Relaxed structures: Pm-3m TlCl(100) on I-4 Cu2ZnSnS4(100)

4 cells of TlCl(100) on 1 of Cu2ZnSnS4(100), with [011] along [010]; the film is strained by +0.5% and +0.3% in the plane and −0.2% along its normal. The learned potential PET-MAD placed the film on the substrate, for up to three pairs of terminations. DFT then relaxed up to 6 Å on each side of the interface, with the rest of the substrate held and the rest of the film rigid, and the same atoms of each slab alone.

The interface (20 Cl, 18 Cu, 36 S, 9 Sn, 20 Tl and 9 Zn atoms), relaxed in r2SCAN+rVV10:
112
Lattice="5.3958 0 0 0 10.7689 0 0 0 57.6" pbc="T T F"
S 1.843 4.797 6.934
S 3.369 6.274 7.038
Sn 2.123 8.341 8.148
Zn 5.387 5.524 8.324
Cu 2.264 3.329 8.524
Cu 0.347 10.395 8.914
S 1.499 1.409 9.457
S 4.068 4.079 9.609
S 4.008 9.297 9.621
S 1.252 6.74 9.832
Cu 2.706 5.37 10.927
Zn 2.773 10.751 10.92
Sn 0.036 2.68 11.012
Cu 5.345 8.118 11.075
S 4.066 6.667 12.279
S 1.294 9.521 12.289
S 4.011 1.289 12.405
S 1.458 4.083 12.388
Cu 0 0 13.684
Cu 2.698 2.692 13.684
Zn 0 5.385 13.684
Sn 2.698 8.077 13.684
S 1.393 1.3 14.955
S 3.968 4.085 14.99
S 1.305 6.684 15.112
S 4.125 9.469 15.077
Zn 2.698 0 16.382
Sn 0 2.692 16.382
Cu 2.698 5.385 16.382
Cu 0 8.077 16.382
S 4.091 6.684 17.653
S 1.27 9.469 17.687
S 4.003 1.3 17.81
S 1.428 4.085 17.775
Cu 0 0 19.08
Cu 2.698 2.692 19.08
Zn 0 5.385 19.08
Sn 2.698 8.077 19.08
S 1.393 1.3 20.351
S 3.968 4.085 20.385
S 1.305 6.684 20.508
S 4.125 9.469 20.473
Zn 2.698 0 21.778
Sn 0 2.692 21.778
Cu 2.698 5.385 21.778
Cu 0 8.077 21.778
S 4.091 6.684 23.049
S 1.27 9.469 23.083
S 4.003 1.3 23.206
S 1.428 4.085 23.171
Cu 0 0 24.476
Cu 2.698 2.692 24.476
Zn 0 5.385 24.476
Sn 2.698 8.077 24.476
S 1.373 1.316 25.726
S 3.968 4.08 25.795
S 1.291 6.694 25.901
S 4.126 9.472 25.871
Zn 2.613 10.737 27.128
Sn 0.008 2.693 27.191
Cu 2.695 5.42 27.175
Cu 5.373 8.062 27.224
S 4.034 6.715 28.47
S 1.375 9.362 28.489
S 3.912 1.29 28.604
S 1.443 4.115 28.568
Cu 5.045 10.351 29.359
Cu 3.102 3.131 29.617
Zn 0.07 5.555 29.832
Sn 3.179 8.486 30.044
S 4.425 3.921 31.167
S 1.302 7.059 31.173
Tl 0.799 1.041 31.992
Tl 2.794 5.395 32.25
Cl 4.043 1.435 33.85
Cl 1.403 4.054 33.925
Cl 1.346 9.633 33.887
Cl 4.085 6.814 33.973
Tl 4.059 9.607 35.516
Tl 4.101 4.059 35.847
Tl 1.374 6.968 35.846
Tl 1.392 1.347 35.858
Cl 4.08 1.429 37.679
Cl 1.4 4.153 37.666
Cl 4.073 6.815 37.676
Cl 1.373 9.533 37.693
Tl 1.382 1.443 39.568
Tl 4.08 4.135 39.568
Tl 1.382 6.828 39.568
Tl 4.08 9.52 39.568
Cl 4.08 1.443 41.462
Cl 1.382 4.135 41.462
Cl 4.08 6.828 41.462
Cl 1.382 9.52 41.462
Tl 1.382 1.443 43.355
Tl 4.08 4.135 43.355
Tl 1.382 6.828 43.355
Tl 4.08 9.52 43.355
Cl 4.08 1.443 45.249
Cl 1.382 4.135 45.249
Cl 4.08 6.828 45.249
Cl 1.382 9.52 45.249
Tl 1.372 1.439 46.918
Tl 1.372 6.823 46.918
Tl 4.074 4.132 47.461
Tl 4.074 9.516 47.461
Cl 4.075 1.442 49.145
Cl 1.387 4.138 49.142
Cl 4.075 6.826 49.145
Cl 1.387 9.522 49.142
Tl 1.379 1.439 50.625
Tl 1.379 6.823 50.625

The strained slab of Pm-3m TlCl(100) alone (20 Cl and 20 Tl atoms), relaxed in r2SCAN+rVV10:
40
Lattice="5.3958 0 0 0 10.7689 0 0 0 32" pbc="T T F"
Tl 1.369 1.431 6.895
Tl 1.357 6.815 6.893
Cl 4.069 1.429 8.336
Cl 1.373 4.127 8.333
Cl 4.066 6.831 8.338
Cl 1.372 9.51 8.347
Tl 4.077 4.132 10.002
Tl 4.074 9.516 9.991
Tl 1.382 1.429 10.544
Tl 1.38 6.837 10.543
Cl 4.079 1.436 12.215
Cl 1.381 4.131 12.218
Cl 4.077 6.83 12.214
Cl 1.379 9.516 12.215
Tl 1.382 1.439 14.125
Tl 4.08 4.131 14.125
Tl 1.382 6.824 14.125
Tl 4.08 9.516 14.125
Cl 4.08 1.439 16.018
Cl 1.382 4.131 16.018
Cl 4.08 6.824 16.018
Cl 1.382 9.516 16.018
Tl 1.382 1.439 17.912
Tl 4.08 4.131 17.912
Tl 1.382 6.824 17.912
Tl 4.08 9.516 17.912
Cl 4.08 1.439 19.805
Cl 1.382 4.131 19.805
Cl 4.08 6.824 19.805
Cl 1.382 9.516 19.805
Tl 1.372 1.435 21.474
Tl 1.372 6.819 21.474
Tl 4.074 4.128 22.017
Tl 4.074 9.512 22.017
Cl 4.074 1.437 23.701
Cl 1.387 4.134 23.698
Cl 4.074 6.822 23.701
Cl 1.387 9.518 23.698
Tl 1.379 1.435 25.181
Tl 1.379 6.819 25.181

The interface (20 Cl, 18 Cu, 36 S, 9 Sn, 20 Tl and 9 Zn atoms), relaxed in r2SCAN+rVV10:
112
Lattice="5.3958 0 0 0 10.7689 0 0 0 60.48" pbc="T T F"
S 1.429 9.623 7.55
S 3.938 6.584 7.614
Sn 2.661 8.156 8.863
Zn 5.148 5.97 9.314
Cu 0.255 10.191 9.256
Cu 2.686 2.675 10.082
S 1.24 1.166 10.408
S 4.138 4.163 10.46
S 4.058 9.38 10.538
S 1.423 6.748 10.558
Cu 2.729 5.372 11.835
Cu 0.019 8.05 11.819
Zn 2.709 10.719 11.832
Sn 0.029 2.676 11.923
S 4.102 6.687 13.134
S 1.262 9.462 13.172
S 3.975 1.28 13.297
S 1.463 4.11 13.269
Cu 0 0 14.561
Cu 2.698 2.692 14.561
Zn 0 5.385 14.561
Sn 2.698 8.077 14.561
S 1.393 1.3 15.831
S 3.968 4.085 15.866
S 1.305 6.684 15.988
S 4.125 9.469 15.954
Zn 2.698 0 17.259
Sn 0 2.692 17.259
Cu 2.698 5.385 17.259
Cu 0 8.077 17.259
S 4.091 6.684 18.529
S 1.27 9.469 18.564
S 4.003 1.3 18.686
S 1.428 4.085 18.651
Cu 0 0 19.957
Cu 2.698 2.692 19.957
Zn 0 5.385 19.957
Sn 2.698 8.077 19.957
S 1.393 1.3 21.227
S 3.968 4.085 21.262
S 4.125 9.469 21.349
S 1.305 6.684 21.384
Zn 2.698 0 22.654
Sn 0 2.692 22.654
Cu 2.698 5.385 22.654
Cu 0 8.077 22.654
S 4.091 6.684 23.925
S 1.428 4.085 24.047
S 1.27 9.469 23.959
S 4.003 1.3 24.082
Cu 0 0 25.352
Cu 2.698 2.692 25.352
Zn 0 5.385 25.352
Sn 2.698 8.077 25.352
S 1.43 1.275 26.628
S 3.933 4.111 26.648
S 4.141 9.459 26.746
S 1.295 6.683 26.782
Sn 5.354 2.66 27.983
Cu 2.654 5.355 28.086
Cu 5.373 8.046 28.099
Zn 2.709 10.723 28.1
S 3.981 6.735 29.354
S 1.354 9.363 29.367
S 4.17 1.169 29.539
S 1.254 4.136 29.456
Cu 2.721 2.675 29.893
Zn 0.259 5.948 30.587
Cu 5.168 10.169 30.638
Sn 2.757 8.15 31.043
S 1.477 6.571 32.286
S 3.942 9.681 32.345
Tl 1.101 3.778 34.524
Tl 1.073 9.166 34.658
Cl 3.781 3.785 35.917
Cl 1.094 1.16 36.006
Cl 1.095 6.405 36.012
Cl 3.811 9.154 36.099
Tl 3.797 1.109 37.665
Tl 3.798 6.446 37.672
Tl 1.101 3.778 38.181
Tl 1.107 9.162 38.215
Cl 1.103 1.082 39.869
Cl 3.798 3.777 39.859
Cl 1.103 6.475 39.874
Cl 3.805 9.163 39.887
Tl 3.803 1.086 41.776
Tl 1.105 3.778 41.776
Tl 3.803 6.471 41.776
Tl 1.105 9.163 41.776
Cl 1.105 1.086 43.669
Cl 3.803 3.778 43.669
Cl 1.105 6.471 43.669
Cl 3.803 9.163 43.669
Tl 3.803 1.086 45.563
Tl 1.105 3.778 45.563
Tl 3.803 6.471 45.563
Tl 1.105 9.163 45.563
Cl 1.105 1.086 47.456
Cl 3.803 3.778 47.456
Cl 1.105 6.471 47.456
Cl 3.803 9.163 47.456
Tl 3.793 1.082 49.125
Tl 3.793 6.466 49.125
Tl 1.099 3.775 49.668
Tl 1.099 9.159 49.668
Cl 3.808 3.781 51.35
Cl 3.808 9.165 51.35
Cl 1.1 1.084 51.352
Cl 1.1 6.469 51.352
Tl 3.8 1.081 52.833
Tl 3.8 6.466 52.833
